Relaxed structures from a DFT study of the intrinsic stacking fault on (111) in a random fcc Cu0.833Al0.167 alloy

They can include metastable forms and reference structures, such as a clean host or a free molecule. Learned potentials proposed many of the starting structures, and made any amorphous part.

The alloy (Al12Cu60), relaxed in r2SCAN:
72
Lattice="7.6902 -4.4399 0 0 8.8799 0 1.2817 0.74 12.5513" pbc="T T T"
Cu 5.123 -1.516 1.048
Cu 7.699 -1.458 1.048
Cu 1.311 0.73 1.045
Cu 6.388 0.734 1.05
Cu 7.697 2.94 1.046
Al 3.772 5.138 0.978
Cu 3.859 0.713 1.056
Cu 2.585 2.918 1.072
Cu 5.138 2.952 1.062
Cu 1.248 5.161 1.057
Al 6.495 5.181 1.063
Cu 2.555 7.394 1.061
Cu 3.813 -0.715 3.143
Cu 6.374 -0.711 3.103
Cu 2.558 1.484 3.141
Cu 5.076 1.512 3.121
Cu 7.61 1.493 3.13
Cu 1.28 3.681 3.127
Cu 6.395 3.731 3.138
Cu 1.246 8.176 3.147
Cu 7.703 -2.926 3.157
Cu 3.817 3.752 3.158
Al 2.417 5.956 3.21
Al 5.15 5.981 3.252
Al 7.674 -0.09 5.161
Cu 2.542 0 5.229
Cu 5.099 0.014 5.218
Cu 1.297 2.194 5.236
Cu 3.799 2.223 5.224
Al 6.336 2.291 5.22
Cu 7.681 4.469 5.242
Cu 3.806 6.688 5.249
Cu 6.4 -2.219 5.278
Cu 2.533 4.445 5.286
Cu 5.104 4.457 5.257
Cu 1.207 6.678 5.27
Cu 5.138 -1.452 7.328
Cu 7.721 -1.485 7.326
Cu 1.304 0.738 7.311
Cu 3.836 0.732 7.306
Cu 6.403 0.741 7.29
Cu 5.108 2.936 7.329
Cu 2.571 2.961 7.34
Cu 7.672 2.989 7.333
Al 3.935 5.199 7.345
Cu 6.446 5.195 7.337
Cu 2.568 7.407 7.309
Al 1.249 5.215 7.402
Cu 7.724 -2.968 9.398
Cu 3.842 -0.745 9.411
Al 6.423 -0.74 9.424
Cu 2.587 1.477 9.391
Cu 5.123 1.469 9.406
Cu 7.681 1.48 9.441
Cu 1.301 3.69 9.437
Cu 3.867 3.689 9.417
Al 6.418 3.697 9.428
Cu 2.588 5.909 9.425
Cu 5.15 5.937 9.446
Cu 1.309 8.09 9.375
Al 1.345 0.621 11.414
Cu 5.133 -1.47 11.507
Cu 7.731 -1.501 11.513
Cu 3.878 0.741 11.516
Cu 6.425 0.725 11.531
Cu 7.715 2.918 11.522
Al 2.628 3.004 11.517
Cu 5.18 2.95 11.53
Cu 1.281 5.175 11.516
Cu 3.864 5.169 11.486
Cu 6.454 5.186 11.523
Cu 2.602 7.348 11.516

The alloy (Al12Cu60), relaxed in r2SCAN:
72
Lattice="7.6914 -4.4407 0 0 8.8813 0 -1.2819 0.7401 12.5543" pbc="T T T"
Al 3.806 -0.792 1.052
Cu 1.293 -0.745 1.059
Cu 6.385 -0.721 1.053
Cu -0.006 1.47 1.09
Cu 2.56 1.483 1.072
Al 5.164 1.551 1.064
Cu 1.239 3.672 1.098
Cu 3.814 3.706 1.081
Cu 6.474 3.684 1.094
Cu 0.025 5.907 1.063
Cu 2.541 5.896 1.095
Cu 5.121 5.91 1.074
Cu 5.155 4.428 3.124
Cu 3.832 6.659 3.149
Al 6.374 -2.157 3.154
Cu 2.58 0.007 3.168
Cu 5.101 0.034 3.159
Cu 1.277 2.208 3.184
Cu 3.835 2.247 3.163
Cu 6.422 2.199 3.182
Cu -0.015 4.441 3.153
Cu 2.54 4.43 3.16
Cu 1.283 6.637 3.155
Al 0.066 8.815 3.184
Cu 6.444 -3.716 5.241
Cu 3.838 0.783 5.22
Cu 5.144 2.943 5.236
Al 3.887 5.144 5.173
Cu 2.553 7.395 5.224
Cu 5.105 -1.475 5.261
Cu 1.305 0.736 5.282
Cu 6.376 0.732 5.265
Cu -0.021 2.941 5.268
Cu 2.551 2.963 5.254
Al 1.187 5.177 5.256
Cu -0.007 7.397 5.288
Al 3.813 -0.604 7.277
Cu 5.159 1.517 7.34
Cu 1.262 3.702 7.324
Cu 3.893 3.702 7.307
Cu 2.625 5.949 7.327
Al 5.264 -2.994 7.365
Cu 1.281 -0.738 7.353
Cu 6.414 -0.728 7.352
Cu 0.052 1.476 7.353
Cu 2.568 1.541 7.352
Cu 6.447 3.676 7.361
Cu 0.013 5.922 7.372
Al 2.536 4.348 9.333
Cu 2.534 0.025 9.434
Cu 5.133 0.029 9.431
Cu 1.257 2.193 9.438
Cu 3.865 2.207 9.431
Cu 6.415 2.222 9.432
Cu -0.018 4.431 9.44
Cu 1.281 6.642 9.439
Cu -0.008 8.872 9.432
Cu 6.424 -2.213 9.461
Al 3.846 -2.125 9.503
Cu 5.118 4.443 9.458
Cu 6.441 -3.707 11.533
Cu 1.265 0.749 11.515
Cu 3.818 0.75 11.523
Cu 6.371 0.73 11.518
Cu -0.026 2.945 11.547
Cu 5.164 2.929 11.517
Cu 2.54 2.979 11.504
Cu -0.003 7.421 11.517
Cu 2.541 7.381 11.541
Cu 5.128 -1.467 11.556
Al 3.932 5.13 11.635
Al 1.17 5.185 11.583

The alloy (Al12Cu60), relaxed in r2SCAN:
72
Lattice="7.6914 -4.4407 0 0 8.8813 0 0 -1.4802 12.5537" pbc="T T T"
Cu 6.436 -3.68 1.092
Cu 2.538 -1.477 1.058
Al 5.075 -1.539 1.069
Cu 3.836 0.732 1.051
Cu 1.299 0.75 1.056
Al 6.426 0.793 1.054
Cu 2.556 2.94 1.075
Cu 5.114 2.949 1.106
Cu -0.001 2.967 1.06
Cu 1.258 5.176 1.071
Cu 3.809 5.159 1.081
Cu 0.008 7.437 1.06
Cu 5.123 0.021 3.14
Cu 1.27 2.213 3.145
Cu 6.451 2.221 3.145
Cu 2.561 4.403 3.148
Cu 5.112 4.459 3.14
Al 7.664 -4.383 3.167
Cu 3.853 -2.218 3.179
Cu 6.389 -2.194 3.177
Cu 2.561 -0.007 3.165
Cu 3.831 2.207 3.152
Cu 0.002 4.411 3.17
Al 1.337 6.589 3.171
Cu 5.122 -1.433 5.226
Cu 6.427 0.721 5.235
Al 2.473 2.948 5.249
Al 5.165 2.932 5.166
Cu 3.829 5.174 5.227
Cu 0.038 7.382 5.244
Cu 6.383 -3.694 5.265
Cu 2.586 -1.48 5.272
Cu 7.661 -1.491 5.264
Cu 1.268 0.717 5.265
Cu 3.838 0.743 5.252
Cu 1.274 5.171 5.28
Al 5.099 -2.824 7.279
Cu 3.851 -0.681 7.349
Cu 6.442 -0.703 7.338
Cu 0.004 1.492 7.348
Cu 2.544 1.475 7.324
Cu 5.178 1.479 7.301
Cu 3.908 3.723 7.328
Cu 2.563 5.924 7.347
Cu 1.338 -0.745 7.353
Cu 1.293 3.699 7.363
Al 6.546 3.666 7.356
Cu 0.043 5.896 7.361
Al 3.823 2.122 9.334
Cu 3.814 -2.199 9.436
Cu 6.412 -2.192 9.43
Cu 0.02 0.009 9.45
Cu 2.547 -0.033 9.445
Cu 5.145 -0.019 9.43
Cu 1.264 2.21 9.434
Cu 0 4.445 9.431
Cu 2.555 4.423 9.427
Cu 1.274 6.651 9.439
Cu 6.399 2.227 9.453
Al 5.12 4.537 9.498
Cu 6.429 -3.698 11.534
Cu 2.555 -1.478 11.522
Cu 5.107 -1.49 11.526
Cu 7.657 -1.485 11.505
Cu 1.276 0.723 11.532
Cu 3.838 0.745 11.518
Cu 6.418 0.718 11.512
Cu 1.263 5.197 11.511
Cu 3.808 5.174 11.533
Cu 0.036 7.403 11.528
Al 5.212 2.92 11.643
Al 2.464 2.967 11.566

The alloy (Al12Cu60), relaxed in r2SCAN:
72
Lattice="7.6914 -4.4407 0 0 8.8813 0 1.2819 0.7401 12.5592" pbc="T T T"
Cu 7.697 -1.433 1.021
Cu 1.298 0.744 1.046
Cu 7.696 2.983 1.033
Cu 2.551 7.403 1.032
Al 5.084 -1.547 1.068
Cu 3.844 0.731 1.054
Al 6.427 0.811 1.061
Cu 2.553 2.945 1.083
Cu 5.108 2.949 1.099
Cu 3.828 5.144 1.083
Cu 1.274 5.21 1.078
Cu 6.442 5.183 1.091
Al 7.739 -2.846 3.089
Cu 6.402 -0.704 3.145
Cu 2.586 1.467 3.148
Cu 6.425 3.695 3.149
Cu 2.577 5.915 3.144
Al 1.323 8.079 3.138
Cu 3.86 -0.747 3.165
Cu 5.111 1.482 3.166
Cu 7.688 1.483 3.161
Cu 1.306 3.745 3.158
Cu 3.847 3.684 3.159
Cu 5.138 5.891 3.178
Cu 5.11 -1.495 5.229
Cu 7.687 -1.483 5.241
Cu 1.296 0.732 5.22
Cu 6.392 0.769 5.22
Cu 2.548 2.928 5.24
Cu 5.108 2.948 5.246
Cu 7.693 2.937 5.248
Al 6.41 5.128 5.24
Cu 3.853 0.729 5.258
Cu 1.239 5.181 5.26
Al 3.731 5.174 5.254
Cu 2.552 7.408 5.27
Cu 3.843 -0.74 7.344
Al 6.387 -0.62 7.264
Cu 2.618 1.473 7.345
Cu 7.716 1.507 7.348
Cu 1.291 3.71 7.338
Cu 3.823 3.693 7.317
Cu 6.448 3.686 7.323
Cu 5.176 5.943 7.345
Al 7.835 -2.995 7.354
Cu 5.125 1.524 7.351
Cu 2.566 5.927 7.363
Cu 1.315 8.12 7.354
Al 5.095 4.341 9.344
Cu 2.557 -0.011 9.429
Cu 5.097 0.014 9.429
Cu 7.693 0.022 9.428
Cu 1.303 2.227 9.445
Cu 3.823 2.188 9.442
Cu 6.42 2.197 9.434
Cu 2.543 4.429 9.429
Cu 3.831 6.638 9.433
Cu 1.275 6.669 9.426
Al 6.399 -2.131 9.493
Cu 7.678 4.449 9.453
Cu 5.097 -1.492 11.533
Cu 7.713 -1.481 11.532
Cu 1.32 0.74 11.524
Cu 3.842 0.743 11.516
Cu 6.392 0.726 11.529
Cu 2.554 2.947 11.536
Cu 7.694 2.937 11.509
Cu 5.111 2.964 11.526
Cu 1.249 5.193 11.495
Cu 2.549 7.422 11.502
Al 6.497 5.139 11.638
Al 3.742 5.188 11.581

The alloy (Al12Cu60), relaxed in r2SCAN:
72
Lattice="7.6914 -4.4407 0 0 8.8813 0 -1.2819 0.7401 12.5603" pbc="T T T"
Cu 0.003 2.986 1.034
Cu 0.012 7.416 1.017
Cu 2.554 7.4 1.042
Cu 6.438 -3.696 1.08
Al 5.084 -1.548 1.055
Cu 1.284 0.743 1.063
Cu 3.843 0.733 1.055
Al 6.429 0.811 1.056
Cu 2.552 2.939 1.073
Cu 5.11 2.947 1.095
Cu 3.825 5.142 1.081
Cu 1.277 5.2 1.083
Cu 6.393 -0.714 3.133
Cu 2.57 1.466 3.143
Cu 1.287 3.707 3.137
Cu 6.445 3.679 3.103
Al 1.329 8.068 3.14
Cu 3.86 -0.746 3.165
Al -0.018 1.55 3.159
Cu 5.121 1.486 3.167
Cu 3.834 3.682 3.152
Cu 0.007 5.906 3.165
Cu 2.583 5.897 3.159
Cu 5.121 5.911 3.159
Cu 6.407 -2.214 5.25
Cu 0.039 -0.014 5.226
Cu 2.557 0.014 5.228
Cu 5.141 0.007 5.217
Cu 1.276 2.211 5.248
Cu 3.841 2.198 5.239
Cu 6.452 2.183 5.24
Al 5.222 4.348 5.163
Cu -0.021 4.426 5.234
Al 2.493 4.433 5.257
Cu 3.871 6.642 5.262
Cu 1.299 6.661 5.27
Cu 1.271 -0.713 7.342
Cu 6.409 -0.717 7.332
Al 3.816 -0.602 7.273
Cu 0.02 1.49 7.339
Cu 5.17 1.512 7.331
Cu 1.247 3.707 7.323
Cu 3.882 3.696 7.288
Cu 6.441 3.686 7.34
Cu 0.023 5.925 7.342
Al 5.201 -2.982 7.351
Cu 2.539 1.534 7.353
Cu 2.602 5.968 7.37
Al 2.533 4.342 9.334
Cu 6.417 -2.208 9.431
Cu 2.521 0.027 9.437
Cu 5.127 0.032 9.425
Cu 1.249 2.194 9.446
Cu 3.856 2.2 9.422
Cu 6.409 2.231 9.42
Cu -0.024 4.437 9.43
Cu 5.11 4.451 9.443
Cu 1.261 6.65 9.43
Cu -0.016 8.883 9.433
Al 3.827 -2.117 9.502
Cu 6.443 -3.698 11.522
Cu 5.148 -1.481 11.53
Cu 1.271 0.746 11.527
Cu 3.824 0.728 11.524
Cu 6.374 0.752 11.499
Cu -0.017 2.946 11.533
Cu 5.127 2.936 11.497
Cu 2.547 2.964 11.517
Cu -0.016 7.421 11.501
Cu 2.524 7.388 11.537
Al 3.931 5.135 11.636
Al 1.174 5.187 11.573

The alloy (Al12Cu60), relaxed in r2SCAN:
72
Lattice="7.6914 -4.4407 0 0 8.8813 0 0 -1.4802 12.5536" pbc="T T T"
Cu 2.556 -1.479 1.028
Al 5.082 -1.55 1.034
Cu 7.68 -1.459 1.032
Cu 0.015 7.416 1.031
Cu 6.44 -3.698 1.077
Cu 1.286 0.748 1.064
Cu 3.841 0.743 1.065
Al 6.424 0.813 1.06
Cu 2.544 2.942 1.076
Cu 5.113 2.956 1.103
Cu 3.819 5.143 1.073
Cu 1.267 5.197 1.075
Cu 5.119 -2.966 3.136
Al 1.334 -0.81 3.134
Cu 6.38 -0.708 3.142
Cu 1.27 3.71 3.136
Cu 6.436 3.692 3.122
Cu 2.566 5.9 3.133
Al 7.669 -2.886 3.156
Cu 3.858 -0.745 3.155
Cu 2.563 1.473 3.16
Cu 5.11 1.497 3.178
Cu 7.68 1.473 3.169
Cu 3.826 3.691 3.151
Cu 3.838 -2.229 5.221
Cu 0.041 -0.017 5.215
Cu 2.581 -0.008 5.238
Cu 5.123 0.015 5.223
Cu 7.65 0.006 5.243
Cu 3.83 2.226 5.249
Cu 6.414 2.206 5.248
Al 2.461 4.438 5.241
Al 5.169 4.403 5.174
Cu 6.387 -2.208 5.253
Cu 1.267 2.208 5.259
Cu 1.27 6.659 5.251
Al 6.595 -3.686 7.324
Cu 2.56 -1.497 7.328
Al 5.098 -1.403 7.344
Cu 1.368 0.735 7.327
Cu 3.862 0.758 7.284
Cu 6.412 0.785 7.339
Cu 0.007 3.009 7.335
Cu 2.554 2.975 7.328
Cu 5.161 3.005 7.337
Cu 1.275 5.195 7.348
Cu 3.874 5.194 7.302
Cu 0.041 7.392 7.339
Al 3.823 2.116 9.339
Cu 3.813 -2.225 9.437
Cu 6.419 -2.207 9.424
Cu 0.036 -0.012 9.431
Cu 2.567 -0.049 9.431
Cu 5.142 -0.021 9.446
Cu 7.688 0.01 9.425
Cu 1.266 2.21 9.419
Cu 6.404 2.24 9.447
Cu 2.551 4.421 9.41
Al 5.12 4.508 9.429
Cu 1.278 6.646 9.439
Cu 6.426 -3.71 11.5
Cu 2.564 -1.476 11.526
Cu 5.11 -1.492 11.529
Cu 7.653 -1.474 11.502
Cu 1.272 0.723 11.524
Cu 3.834 0.746 11.524
Cu 6.416 0.725 11.507
Cu 1.27 5.197 11.503
Cu 3.817 5.155 11.505
Cu 0.042 7.401 11.526
Al 5.215 2.923 11.619
Al 2.452 2.966 11.561

The alloy (Al12Cu60), relaxed in r2SCAN:
72
Lattice="7.6914 -4.4407 0 0 8.8813 0 1.2819 0.7401 12.5609" pbc="T T T"
Al 5.086 -1.537 1.032
Cu 7.684 -1.455 1.031
Cu 7.705 2.978 1.028
Cu 2.557 7.397 1.024
Cu 1.292 0.742 1.065
Cu 3.842 0.739 1.065
Al 6.427 0.817 1.055
Cu 2.547 2.929 1.083
Cu 5.114 2.968 1.074
Cu 3.833 5.147 1.061
Cu 1.262 5.203 1.096
Cu 6.439 5.182 1.06
Al 7.669 -2.889 3.144
Cu 6.384 -0.705 3.137
Cu 1.273 3.704 3.139
Cu 3.829 3.694 3.141
Cu 6.439 3.692 3.111
Cu 2.571 5.896 3.136
Cu 5.121 5.917 3.127
Al 1.339 8.067 3.136
Cu 3.859 -0.742 3.151
Cu 2.563 1.467 3.163
Cu 5.111 1.508 3.155
Cu 7.685 1.47 3.174
Cu 6.393 -2.218 5.237
Cu 5.121 0.042 5.201
Cu 7.658 -0.008 5.249
Cu 3.829 2.227 5.241
Cu 6.421 2.205 5.231
Al 2.471 4.434 5.247
Al 5.171 4.403 5.161
Cu 7.733 4.421 5.212
Cu 3.839 6.649 5.207
Cu 2.587 -0.008 5.257
Cu 1.268 2.202 5.258
Cu 1.279 6.655 5.264
Al 5.105 -1.344 7.246
Cu 7.694 -1.472 7.336
Cu 1.341 0.726 7.331
Cu 3.849 0.8 7.329
Cu 6.439 0.776 7.324
Cu 7.732 2.93 7.337
Cu 2.546 2.958 7.325
Cu 5.164 2.965 7.306
Al 6.562 5.138 7.33
Cu 3.901 5.191 7.319
Cu 2.569 7.394 7.332
Cu 1.291 5.178 7.357
Cu 7.701 -2.967 9.441
Cu 3.824 -0.703 9.405
Cu 6.406 -0.712 9.418
Cu 2.535 1.453 9.425
Cu 5.148 1.475 9.423
Cu 7.687 1.477 9.419
Al 3.798 3.598 9.382
Cu 1.253 3.69 9.421
Cu 6.395 3.698 9.428
Cu 2.564 5.896 9.433
Al 5.104 5.999 9.432
Cu 1.277 8.125 9.416
Cu 5.107 -1.494 11.498
Cu 7.703 -1.476 11.507
Cu 1.324 0.742 11.525
Cu 3.854 0.741 11.517
Cu 6.396 0.736 11.527
Cu 2.55 2.938 11.522
Cu 5.111 2.966 11.53
Cu 7.689 2.95 11.496
Cu 1.237 5.191 11.504
Cu 2.543 7.415 11.504
Al 3.728 5.179 11.637
Al 6.51 5.157 11.57
